Relaxed surfaces of Zr2NiFe3 (Pmma)

Miller indices refer to the conventional cell with roughly a = 5.0 Å, b = 5.0 Å, c = 7.0 Å. A slab's termination, or an adsorbate's site, needn't be the most stable one. Unless it was free, the lattice is the bulk crystal's, which may come from another functional.

A (001) slab (24 Fe, 8 Ni and 16 Zr atoms, net moment 45.4 μB), relaxed in r2SCAN with the first 22 atoms held:
48
Lattice="7.0606 0 0 0.0926 7.06 0 0 0 29.1546" pbc="T T F"
Fe 3.53 0 11.912
Fe 5.319 1.765 11.912
Fe 0.046 3.53 11.912
Fe 1.835 5.295 11.912
Zr 2.682 2.647 12.794
Zr 6.259 6.177 12.794
Fe 7.08 1.769 13.678
Fe 5.346 3.526 13.678
Fe 3.596 5.299 13.678
Fe 1.862 7.056 13.678
Zr 4.424 0.882 14.577
Zr 0.94 4.412 14.577
Ni 0 0 15.45
Ni 1.788 1.765 15.45
Ni 3.577 3.53 15.45
Ni 5.365 5.295 15.45
Zr 6.213 2.647 16.324
Zr 2.729 6.177 16.324
Fe 5.291 0.004 17.223
Fe 3.558 1.761 17.223
Fe 1.807 3.534 17.223
Fe 0.074 5.291 17.223
Zr 0.94 4.412 7.788
Ni 1.606 1.858 8.588
Ni 3.486 3.714 8.588
Ni 5.455 5.111 8.588
Ni 0.275 6.967 8.588
Zr 5.977 2.415 9.04
Zr 2.965 6.41 9.04
Fe 3.543 1.776 10.168
Fe 1.775 3.567 10.212
Fe 0.106 5.258 10.212
Fe 5.399 7.049 10.168
Zr 0.894 0.882 10.991
Zr 4.471 4.412 10.991
Zr 0.894 0.882 18.118
Zr 4.471 4.412 18.118
Fe 3.553 0.023 18.988
Fe 5.295 1.742 18.988
Fe 7.092 3.515 18.966
Fe 1.85 5.31 18.966
Zr 2.543 2.788 19.945
Zr 6.398 6.037 19.945
Fe 1.834 0.09 20.681
Fe 7.015 1.675 20.681
Fe 5.251 3.463 20.681
Fe 3.691 5.362 20.681
Zr 4.424 0.882 21.497

A (001) slab (12 Fe, 4 Ni and 8 Zr atoms, net moment 23.2 μB), relaxed in r2SCAN with the first 9 atoms held:
24
Lattice="4.9597 0 0 0 5.0252 0 0 0 28.2814" pbc="T T F"
Zr 0 3.769 11.921
Fe 1.246 1.256 12.805
Fe 3.714 1.256 12.805
Zr 2.48 3.769 13.704
Ni 0 0 14.577
Ni 0 2.513 14.577
Zr 2.48 1.256 15.45
Fe 1.246 3.769 16.349
Fe 3.714 3.769 16.349
Ni 0 0.047 7.753
Ni 0 2.466 7.753
Zr 2.48 1.256 8.282
Fe 1.275 3.769 9.276
Fe 3.684 3.769 9.276
Zr 0 1.256 10.123
Fe 2.48 0.013 11.022
Fe 2.48 2.5 11.022
Zr 0 1.256 17.225
Fe 2.48 2.514 18.109
Fe 2.48 5.024 18.109
Zr 0 3.769 18.983
Fe 1.257 1.256 19.838
Fe 3.703 1.256 19.838
Zr 2.48 3.769 20.691

A (010) slab (18 Fe, 6 Ni and 12 Zr atoms, net moment 35.8 μB), relaxed in r2SCAN with the first 12 atoms held:
36
Lattice="5.0252 0 0 0 7.0773 0 0 0 28.6334" pbc="T T F"
Fe 3.769 1.772 12.46
Fe 1.256 5.305 12.46
Zr 1.256 0.873 13.694
Fe 0 3.539 13.694
Fe 2.513 3.539 13.694
Zr 3.769 6.204 13.694
Fe 3.769 1.772 14.928
Fe 1.256 5.305 14.928
Ni 0 0 16.174
Ni 2.513 0 16.174
Zr 1.256 2.656 16.174
Zr 3.769 4.421 16.174
Fe 3.769 1.748 7.602
Fe 1.256 5.329 7.602
Zr 1.256 0.941 8.673
Fe 0 3.539 8.746
Fe 2.513 3.539 8.746
Zr 3.769 6.136 8.673
Fe 3.769 1.755 9.954
Fe 1.256 5.322 9.954
Ni 0 0 11.192
Ni 2.513 0 11.192
Zr 1.256 2.643 11.216
Zr 3.769 4.434 11.216
Fe 3.769 1.791 17.401
Fe 1.256 5.286 17.401
Zr 1.256 0.891 18.622
Zr 3.769 6.187 18.622
Fe 0 3.539 18.681
Fe 2.513 3.539 18.681
Fe 3.769 1.858 19.958
Fe 1.256 5.22 19.958
Ni 0 0 20.812
Ni 2.513 0 20.812
Zr 1.256 2.563 21.118
Zr 3.769 4.515 21.118

A (101) slab (18 Fe, 6 Ni and 12 Zr atoms, net moment 36.4 μB), relaxed in r2SCAN with the first 12 atoms held:
36
Lattice="4.9597 0 0 0 8.6799 0 0 0 25.7639" pbc="T T F"
Zr 2.48 4.301 11.597
Zr 0 8.648 11.603
Ni 0 2.861 12.116
Fe 2.48 7.201 12.116
Zr 2.48 1.422 12.635
Zr 0 5.754 12.63
Ni 0 1.407 14.165
Fe 1.246 3.579 14.167
Fe 3.714 3.579 14.167
Fe 2.48 5.747 14.165
Fe 1.246 7.914 14.163
Fe 3.714 7.914 14.163
Zr 0 2.961 7.578
Zr 2.48 7.1 7.589
Fe 2.48 1.4 7.992
Ni 0 5.812 8.079
Zr 0 0 8.535
Zr 2.48 4.293 8.616
Fe 1.241 2.139 10.058
Fe 3.718 2.139 10.058
Ni 0 4.306 10.07
Fe 1.251 6.49 10.067
Fe 3.708 6.49 10.067
Fe 2.48 8.65 10.054
Zr 2.48 1.389 15.688
Zr 0 5.72 15.68
Ni 0 8.655 16.15
Fe 2.48 4.263 16.227
Zr 2.48 7.164 16.836
Zr 0 2.83 16.907
Ni 0 7.119 18.026
Fe 1.263 0.602 18.164
Fe 3.696 0.602 18.164
Fe 2.48 2.795 18.212
Fe 1.253 5.025 18.19
Fe 3.706 5.025 18.19

A (100) slab (18 Fe, 6 Ni and 12 Zr atoms, net moment 35.5 μB), relaxed in r2SCAN with the first 12 atoms held:
36
Lattice="4.9597 0 0 0 7.0773 0 0 0 28.8193" pbc="T T F"
Fe 1.246 1.772 12.525
Fe 3.714 1.772 12.525
Zr 0 4.421 12.525
Zr 2.48 6.204 12.525
Ni 0 0 13.782
Fe 2.48 3.539 13.782
Zr 2.48 0.873 15.038
Zr 0 2.656 15.038
Fe 1.246 5.305 15.038
Fe 3.714 5.305 15.038
Ni 0 0 16.294
Fe 2.48 3.539 16.294
Zr 0 4.307 7.52
Zr 2.48 6.262 7.599
Fe 1.248 1.764 7.708
Fe 3.712 1.764 7.708
Fe 2.48 3.594 8.705
Ni 0 6.977 8.67
Zr 0 2.659 10.047
Fe 1.247 5.288 9.997
Fe 3.712 5.288 9.997
Zr 2.48 0.88 10.056
Fe 2.48 3.556 11.29
Ni 0 7.062 11.268
Zr 0 4.418 17.545
Zr 2.48 6.23 17.547
Fe 1.251 1.774 17.578
Fe 3.709 1.774 17.578
Fe 2.48 3.546 18.811
Ni 0 7.072 18.771
Fe 1.25 5.32 20.038
Fe 3.71 5.32 20.038
Zr 0 2.718 20.112
Zr 2.48 0.83 20.166
Ni 0 0.096 21.104
Fe 2.48 3.541 21.194

A (011) slab (18 Fe, 6 Ni and 12 Zr atoms, net moment 36.5 μB), relaxed in r2SCAN with the first 12 atoms held:
36
Lattice="5.0252 0 0 0 8.6422 0 0 0 25.6638" pbc="T T F"
Fe 0 1.372 11.565
Fe 2.513 1.372 11.565
Fe 1.256 3.527 11.562
Ni 0 5.693 11.565
Ni 2.513 5.693 11.565
Fe 3.769 7.859 11.568
Zr 3.769 3.518 13.089
Zr 1.256 7.831 13.095
Fe 3.769 0.633 13.589
Fe 1.256 4.957 13.602
Zr 1.256 2.072 14.102
Zr 3.769 6.401 14.097
Fe 1.256 0.689 7.567
Fe 3.769 5.008 7.556
Fe 0.014 7.182 7.565
Fe 2.499 7.182 7.565
Ni 2.536 2.875 7.762
Ni 5.002 2.875 7.762
Zr 1.256 4.981 8.827
Zr 3.769 0.693 8.896
Fe 3.769 6.434 9.511
Fe 1.256 2.067 9.589
Zr 1.256 7.849 10.047
Zr 3.769 3.593 10.065
Fe 3.769 2.057 15.629
Fe 0.006 4.226 15.633
Fe 2.507 4.226 15.633
Fe 1.256 6.378 15.642
Ni 2.522 8.548 15.639
Ni 5.015 8.548 15.639
Zr 1.256 2.056 17.113
Zr 3.769 6.379 17.127
Fe 3.769 3.491 17.631
Fe 1.256 7.778 17.616
Zr 3.769 0.624 18.084
Zr 1.256 4.954 18.121

A (012) slab (24 Fe, 8 Ni and 16 Zr atoms, net moment 48.5 μB), relaxed in r2SCAN with the first 18 atoms held:
48
Lattice="5.0252 0 0 0 12.1854 0 0 0 25.8117" pbc="T T F"
Ni 0 8.075 11.11
Ni 2.513 8.075 11.11
Zr 1.256 1.47 11.829
Fe 1.256 6.031 11.829
Zr 1.256 10.601 11.84
Fe 3.769 12.127 11.825
Fe 0 4.001 12.55
Fe 2.513 4.001 12.55
Fe 3.769 1.97 13.272
Zr 3.769 6.532 13.272
Fe 1.256 8.06 13.276
Zr 3.769 9.586 13.261
Ni 0 12.112 13.991
Ni 2.513 12.112 13.991
Zr 1.256 2.453 14.72
Fe 3.769 3.98 14.705
Zr 1.256 5.507 14.709
Fe 1.256 10.069 14.71
Zr 3.769 1.601 7.568
Zr 3.769 10.673 7.586
Fe 1.256 12.104 7.589
Fe 3.769 5.993 7.697
Ni 2.531 4.008 8.408
Ni 5.007 4.008 8.408
Zr 1.256 6.46 8.802
Fe 1.256 1.988 8.938
Fe 3.769 8.084 8.899
Zr 1.256 9.569 8.991
Fe 2.521 12.144 9.666
Fe 5.017 12.144 9.666
Zr 3.769 2.489 10.42
Fe 1.256 4.024 10.445
Zr 3.769 5.598 10.388
Fe 3.769 10.098 10.351
Fe 0.009 8.039 15.455
Fe 2.504 8.039 15.455
Zr 3.769 10.602 16.131
Fe 1.256 12.127 16.141
Fe 3.769 6.004 16.185
Zr 3.769 1.568 16.368
Ni 0.028 3.99 16.726
Ni 2.485 3.99 16.726
Fe 1.256 2.026 17.536
Fe 3.769 8.045 17.522
Zr 1.256 6.387 17.569
Zr 1.256 9.522 17.587
Fe 0.037 12.087 18.158
Fe 2.475 12.087 18.158

A (110) slab (36 Fe, 12 Ni and 24 Zr atoms, net moment 71.9 μB), relaxed in r2SCAN:
72
Lattice="7.0606 0 0 0 14.1546 0 0 0 25.59" pbc="T T F"
Zr 6.398 0.707 7.746
Zr 2.372 11.67 7.695
Fe 3.61 1.612 8.45
Fe 3.289 8.991 8.395
Fe 5.072 10.697 8.418
Ni 1.759 0.036 8.545
Fe 5.389 3.471 8.458
Fe 7.035 5.374 8.499
Fe 6.94 12.286 8.545
Ni 1.789 7.162 8.673
Zr 4.278 6.165 9.137
Zr 1.013 2.786 9.19
Zr 0.579 9.58 9.173
Zr 4.361 13.27 9.378
Fe 5.294 1.764 10.133
Fe 3.52 3.554 10.104
Fe 5.115 8.831 10.127
Ni 7.009 0.023 10.22
Fe 1.717 5.3 10.166
Ni 6.889 7.064 10.173
Fe 3.366 10.618 10.158
Fe 1.636 12.359 10.2
Zr 6.114 4.436 10.981
Zr 2.519 7.963 10.987
Zr 2.552 0.895 11.055
Zr 6.053 11.463 11.075
Fe 6.999 1.78 11.928
Fe 1.697 3.531 11.899
Fe 3.435 5.304 11.875
Ni 5.135 7.08 11.882
Fe 6.899 8.859 11.899
Fe 1.603 10.608 11.91
Fe 3.389 12.384 11.945
Ni 5.216 14.149 11.949
Zr 4.351 2.652 12.774
Zr 0.745 6.202 12.789
Zr 4.22 9.729 12.816
Zr 0.765 13.279 12.801
Fe 5.182 5.307 13.645
Ni 3.356 7.072 13.641
Ni 3.436 0.003 13.708
Fe 1.672 1.782 13.691
Fe 6.968 3.531 13.68
Fe 1.572 8.857 13.662
Fe 6.874 10.609 13.691
Fe 5.136 12.381 13.715
Zr 2.518 4.386 14.515
Zr 6.019 7.972 14.535
Zr 6.053 0.886 14.603
Zr 2.457 11.513 14.609
Fe 5.205 3.541 15.432
Fe 6.935 5.282 15.39
Ni 1.562 7.1 15.37
Fe 6.854 12.377 15.424
Ni 1.682 14.141 15.417
Fe 3.456 1.754 15.463
Fe 3.277 8.841 15.457
Fe 5.051 10.631 15.486
Zr 4.21 6.193 16.212
Zr 0.931 2.503 16.417
Zr 0.498 9.863 16.4
Zr 4.293 13.242 16.453
Ni 6.782 0.085 16.917
Fe 1.631 5.209 17.045
Ni 6.812 7.113 17.045
Fe 4.961 8.689 17.14
Fe 3.182 10.549 17.132
Fe 1.536 12.451 17.091
Fe 5.282 1.914 17.195
Fe 3.499 3.62 17.172
Zr 2.173 7.784 17.844
Zr 6.199 4.592 17.895

A (102) slab (24 Fe, 8 Ni and 16 Zr atoms, net moment 48.1 μB), relaxed in r2SCAN with the first 18 atoms held:
48
Lattice="4.9597 0 0 0 12.2922 0 0 0 25.8493" pbc="T T F"
Fe 1.246 4.068 11.121
Fe 3.714 4.068 11.121
Zr 2.48 1.496 11.832
Fe 2.48 6.112 11.842
Ni 0 12.258 11.842
Zr 2.48 10.728 11.851
Fe 1.246 8.156 12.563
Fe 3.714 8.156 12.563
Zr 0 2.523 13.29
Fe 2.48 4.058 13.288
Zr 0 5.593 13.287
Ni 0 10.204 13.288
Fe 1.246 12.251 14.014
Fe 3.714 12.251 14.014
Fe 2.48 2.003 14.735
Zr 2.48 6.62 14.744
Ni 0 8.15 14.735
Zr 2.48 9.679 14.726
Zr 0 10.758 7.515
Fe 2.48 0.115 7.605
Zr 0 1.57 7.641
Ni 0 6.172 7.928
Fe 1.22 8.263 8.277
Fe 3.739 8.263 8.277
Zr 2.48 5.628 8.83
Ni 0 3.995 8.945
Fe 2.48 10.252 8.932
Zr 2.48 2.545 9.04
Fe 1.236 12.268 9.677
Fe 3.724 12.268 9.677
Ni 0 2.006 10.41
Zr 0 6.624 10.409
Fe 2.48 8.176 10.387
Zr 0 9.716 10.413
Fe 1.26 4.061 15.464
Fe 3.699 4.061 15.464
Zr 0 1.481 16.177
Ni 0 6.093 16.22
Fe 2.48 12.215 16.177
Zr 0 10.615 16.363
Fe 1.294 8.112 16.832
Fe 3.666 8.112 16.832
Ni 0 3.935 17.485
Zr 2.48 2.553 17.624
Zr 2.48 5.655 17.59
Fe 2.48 10.132 17.596
Fe 1.27 12.29 18.212
Fe 3.69 12.29 18.212

A (112) slab (30 Fe, 10 Ni and 20 Zr atoms, net moment 58.9 μB), relaxed in r2SCAN with the first 24 atoms held:
60
Lattice="7.0606 0 0 0.0926 9.9966 0 0 0 26.2592" pbc="T T F"
Fe 6.987 0.019 11.252
Ni 3.484 2.518 11.257
Fe 7.042 5.016 11.262
Fe 3.53 7.516 11.257
Zr 4.332 0.03 12.515
Ni 1.696 1.271 12.506
Zr 6.12 2.512 12.498
Fe 1.715 3.775 12.505
Zr 4.378 5.021 12.508
Fe 1.742 6.269 12.506
Zr 6.166 7.517 12.505
Fe 1.769 8.763 12.507
Ni 6.968 0.025 13.756
Fe 3.465 2.523 13.761
Fe 7.014 5.023 13.756
Fe 3.503 7.523 13.751
Zr 2.544 0.019 14.997
Fe 5.199 1.282 15.005
Zr 0.802 2.528 15.007
Fe 5.226 3.776 15.006
Zr 2.59 5.024 15.004
Fe 5.253 6.27 15.007
Zr 0.848 7.533 15.014
Ni 5.272 8.775 15.006
Zr 4.273 5.075 7.52
Zr 4.482 9.976 7.529
Zr 6.18 2.599 7.573
Zr 6.328 7.354 7.558
Fe 1.731 1.271 7.651
Fe 1.721 3.806 7.716
Fe 1.845 8.767 7.653
Ni 1.772 6.275 7.822
Fe 6.977 -0.001 8.689
Fe 3.542 2.515 8.659
Ni 6.954 4.997 8.715
Fe 3.632 7.534 8.706
Zr 2.597 0.027 10.013
Fe 5.238 1.25 9.973
Zr 0.829 2.502 10.029
Ni 5.255 3.756 10.001
Zr 2.653 4.972 10.039
Fe 5.286 6.27 9.993
Zr 0.903 7.521 10.043
Fe 5.327 8.764 9.998
Fe 6.988 5.009 16.217
Ni 3.528 7.515 16.244
Fe 6.929 0.023 16.262
Fe 3.449 2.53 16.266
Ni 1.709 6.257 17.393
Fe 1.683 8.794 17.437
Zr 4.249 0.003 17.523
Fe 1.651 1.283 17.482
Fe 1.673 3.784 17.502
Zr 6.127 2.53 17.587
Zr 4.271 5.028 17.564
Zr 6.265 7.484 17.608
Ni 6.785 5.004 18.503
Fe 6.884 0.01 18.645
Fe 3.46 2.501 18.631
Fe 3.38 7.525 18.578

A (201) slab (30 Fe, 10 Ni and 20 Zr atoms, net moment 60.1 μB), relaxed in r2SCAN with the first 24 atoms held:
60
Lattice="4.9597 0 0 0 15.0202 0 0 0 26.5383" pbc="T T F"
Zr 0 7.912 11.049
Ni 0 4.988 11.344
Ni 0 12.498 11.344
Zr 0 2.065 11.639
Fe 1.246 10.408 11.935
Fe 3.714 10.408 11.935
Zr 2.48 3.745 12.236
Fe 2.48 0.813 12.528
Fe 2.48 8.323 12.528
Zr 2.48 12.901 12.82
Fe 1.246 6.238 13.121
Fe 3.714 6.238 13.121
Zr 0 14.581 13.416
Ni 0 4.148 13.712
Ni 0 11.658 13.712
Zr 0 8.734 14.007
Fe 1.246 2.057 14.303
Fe 3.714 2.057 14.303
Zr 2.48 10.415 14.603
Fe 2.48 7.482 14.896
Fe 2.48 14.992 14.896
Zr 2.48 4.55 15.188
Fe 1.246 12.907 15.488
Fe 3.714 12.907 15.488
Zr 2.48 5.24 7.698
Fe 2.48 2.321 7.91
Fe 2.48 9.919 7.912
Zr 2.48 14.488 8.231
Fe 1.254 7.838 8.443
Fe 3.706 7.838 8.443
Zr 0 1.337 8.646
Ni 0 5.836 9.029
Ni 0 13.42 9.03
Zr 0 10.413 9.14
Fe 1.232 3.729 9.558
Fe 3.728 3.729 9.558
Zr 2.48 12.043 9.912
Fe 2.48 1.641 10.176
Fe 2.48 9.141 10.166
Zr 2.48 6.209 10.496
Fe 1.246 14.598 10.752
Fe 3.714 14.598 10.752
Zr 0 6.237 15.753
Ni 0 3.366 16.026
Ni 0 10.816 16.016
Zr 0 0.422 16.335
Fe 1.243 8.718 16.64
Fe 3.717 8.718 16.64
Zr 2.48 2.146 17.161
Fe 2.48 6.659 17.264
Fe 2.48 14.101 17.295
Zr 2.48 10.989 17.641
Fe 1.218 4.647 17.83
Fe 3.741 4.647 17.83
Zr 0 12.888 18.086
Ni 0 2.43 18.235
Ni 0 10.101 18.269
Zr 0 7.293 18.598
Fe 1.22 0.39 18.887
Fe 3.74 0.39 18.887

A (021) slab (30 Fe, 10 Ni and 20 Zr atoms, net moment 60.7 μB), relaxed in r2SCAN with the first 24 atoms held:
60
Lattice="5.0252 0 0 0 14.9984 0 0 0 26.9904" pbc="T T F"
Fe 3.769 3.725 11.308
Fe 3.769 11.22 11.297
Zr 3.769 14.132 11.597
Fe 0 5.8 11.889
Fe 2.513 5.8 11.889
Zr 1.256 12.466 12.181
Fe 1.256 0.38 12.48
Fe 1.256 7.875 12.469
Zr 1.256 3.284 12.77
Ni 0 9.959 13.059
Ni 2.513 9.959 13.059
Zr 3.769 1.636 13.348
Fe 3.769 4.541 13.638
Fe 3.769 12.044 13.649
Zr 3.769 7.453 13.937
Fe 0 14.119 14.229
Fe 2.513 14.119 14.229
Zr 1.256 5.787 14.521
Fe 1.256 1.196 14.81
Fe 1.256 8.699 14.821
Zr 1.256 11.603 15.111
Ni 0 3.28 15.399
Ni 2.513 3.28 15.399
Zr 3.769 9.955 15.688
Zr 1.256 10.955 7.651
Fe 1.256 13.844 7.893
Zr 1.256 1.585 8.207
Zr 3.769 14.806 8.604
Ni 0.007 8.463 8.659
Ni 2.505 8.463 8.659
Fe 3.769 10.461 8.938
Fe 3.769 2.847 9.02
Zr 3.769 5.865 9.201
Fe 2.519 12.477 9.551
Fe 5.019 12.477 9.551
Zr 1.256 4.145 9.867
Fe 1.256 6.979 10.095
Fe 1.256 14.556 10.166
Zr 1.256 9.987 10.46
Ni 0.001 1.617 10.7
Ni 2.512 1.617 10.7
Zr 3.769 8.295 11.015
Fe 3.769 5.362 15.987
Fe 3.769 12.898 15.97
Zr 3.769 0.752 16.268
Fe 0.008 7.463 16.583
Fe 2.505 7.463 16.583
Zr 1.256 14.004 17.041
Fe 1.256 2.041 17.149
Fe 1.256 9.515 17.184
Zr 1.256 5.09 17.53
Ni 2.515 11.531 17.559
Ni 5.023 11.531 17.559
Zr 3.769 3.281 18.019
Fe 3.769 6.172 18.229
Fe 3.769 13.649 18.3
Zr 3.769 9.09 18.483
Fe 2.537 0.783 18.817
Fe 5.001 0.783 18.817
Fe 1.256 2.896 19.319

A (111) slab (48 Fe, 16 Ni and 32 Zr atoms, net moment 94.7 μB), relaxed in r2SCAN:
96
Lattice="8.6422 0 0 -2.9494 12.9228 0 0 0 27.6354" pbc="T T F"
Fe -1.353 12.174 7.62
Ni 2.693 12.134 7.93
Zr 0.734 10.235 8.022
Zr 6.635 3.348 8.066
Fe 3.629 0.362 8.413
Fe 0.758 3.662 8.442
Fe 6.515 6.803 8.404
Fe 3.617 10.024 8.377
Zr 3.566 3.336 8.74
Zr 6.405 9.738 8.72
Fe 1.506 1.36 9.086
Ni 5.689 1.328 9.191
Ni -0.124 7.838 9.209
Fe 4.362 7.808 9.176
Zr 2.087 6.103 9.298
Zr 4.969 12.509 9.298
Fe 5.035 5.512 9.755
Fe 7.98 2.313 9.914
Fe 2.163 8.783 9.893
Fe -0.737 12.012 9.862
Zr -0.738 5.22 10.214
Zr 2.135 11.66 10.334
Fe 1.503 3.337 10.659
Ni 5.778 3.311 10.674
Ni -0.013 9.781 10.681
Fe 4.341 9.787 10.671
Zr 3.654 1.396 11.094
Zr 6.482 7.812 11.081
Fe 3.622 4.323 11.413
Fe -2.169 10.748 11.439
Fe 6.535 1.05 11.48
Fe 0.726 7.511 11.462
Zr 0.751 0.73 11.807
Zr 3.589 7.176 11.816
Ni 5.784 5.245 12.238
Fe 1.468 5.274 12.198
Fe 4.331 11.736 12.217
Ni -0.013 11.724 12.262
Zr -0.674 3.336 12.633
Zr 2.173 9.766 12.664
Fe 2.214 3.025 13.027
Fe -0.688 6.233 13.026
Fe 5.065 9.478 13.032
Fe 2.165 12.708 13.044
Zr 5.099 2.704 13.436
Zr -0.707 9.147 13.43
Ni 2.953 0.767 13.823
Fe 7.277 0.767 13.822
Fe 1.468 7.206 13.813
Ni 5.792 7.206 13.812
Zr 3.646 5.27 14.2
Zr -2.139 11.75 14.205
Fe 0.791 1.741 14.61
Fe 6.532 4.948 14.609
Fe 3.63 8.189 14.591
Fe 0.731 11.418 14.604
Zr 0.777 4.638 15.003
Zr 3.623 11.13 14.971
Ni 2.961 2.728 15.397
Fe 7.277 2.7 15.437
Fe 1.465 9.16 15.418
Ni 5.809 9.172 15.373
Zr 5.156 0.797 15.819
Zr -0.648 7.243 15.829
Fe 8.02 0.463 16.173
Fe 5.123 3.651 16.222
Fe 2.21 6.924 16.156
Fe -0.678 10.148 16.196
Zr 5.091 6.577 16.542
Zr 2.263 0.162 16.555
Fe 7.242 4.637 16.977
Ni 2.967 4.662 16.961
Fe 1.455 11.109 16.965
Ni 5.809 11.115 16.954
Zr 3.66 9.237 17.302
Zr 0.841 2.753 17.421
Fe 0.765 5.66 17.722
Fe 3.633 12.113 17.742
Fe 6.533 8.885 17.773
Fe 3.711 2.462 17.88
Zr 6.658 1.87 18.337
Zr 0.827 8.387 18.338
Ni 0.227 0.135 18.427
Ni 3.057 6.645 18.444
Fe 4.383 0.165 18.459
Fe -1.403 6.613 18.55
Zr 5.179 4.637 18.895
Zr -0.609 11.158 18.916
Fe 2.23 1.17 19.231
Fe -0.655 4.312 19.194
Fe 5.116 7.611 19.222
Fe 2.179 10.873 19.258
Zr 2.111 4.625 19.569
Zr 5.062 10.662 19.614
Ni 3.102 8.763 19.706
Fe -1.493 8.722 20.015
